Computed properties of FrPtCl5F (Cm)

FrPtCl5F was built from FrPtF6 (R-3m; itself a constructed crystal) by replacing 83.3% of the F by Cl in an ordered pattern.

Method
Structure relaxed by PBEsol in a DFT program. Relaxed separately: the hybrid HSE06 and r2SCAN.

Computing times, on virtual CPUs of a shared AMD EPYC server
Method | k-points | One run
PBEsol | 8×8×8 | 3.8 min on 1 CPU
r2SCAN | 8×8×8 | 3.1 min on 1 CPU
HSE06 | 7×7×7 | 1.9 min on 12 CPUs
One run is the wall time to compute the 8-atom cell from scratch, at fixed geometry with those k-points, plus any analysis of its bands, orbitals and charges, which differs between methods.

An atom moved by 0.8 Å as the cell relaxed, so its bonds may not be those that it was built with. HSE06 tends to make a metal's bands too wide and its moments too large, so a GGA is often nearer to measurement. The density of states is a broadened average over interpolated bands, and can be 20% or more from the value at the Fermi level itself.

Properties
Formation energy (eV/atom): PBEsol gives −0.985, HSE06 gives −0.922, r2SCAN gives −1.111
Volume per atom (Å³): PBEsol gives 27.31, HSE06 gives 30.03, r2SCAN gives 28.32
Density of states within 0.4 eV of E_F (states/eV per atom): PBEsol gives 1.11, HSE06 gives 0.80, r2SCAN gives 1.20

It has no band gap in PBEsol, and the states at the Fermi level are mainly Cl p and Pt d. It has none in HSE06 either.

Stability
At 0 K, PBEsol finds a vibration that is very soft or unstable. The machine-learned potential PET-MAD-S 1.6 relaxes the crystal into a higher symmetry, or very nearly so.

Structure
The crystal is monoclinic (Cm). Its primitive cell in fractional coordinates:
a, b, c = 6.966, 6.918, 6.918 Å; α, β, γ = 57.16°, 56.67°, 56.67°
Cl 0.7022 0.0827 0.5741
Cl 0.3368 0.9158 0.4253
Cl 0.7022 0.5741 0.0827
Cl 0.3368 0.4253 0.9158
Cl 0.1815 0.5038 0.5038
F 0.7992 0.4952 0.4952
Pt 0.5123 0.4994 0.4994
Fr 0.9292 0.0037 0.0037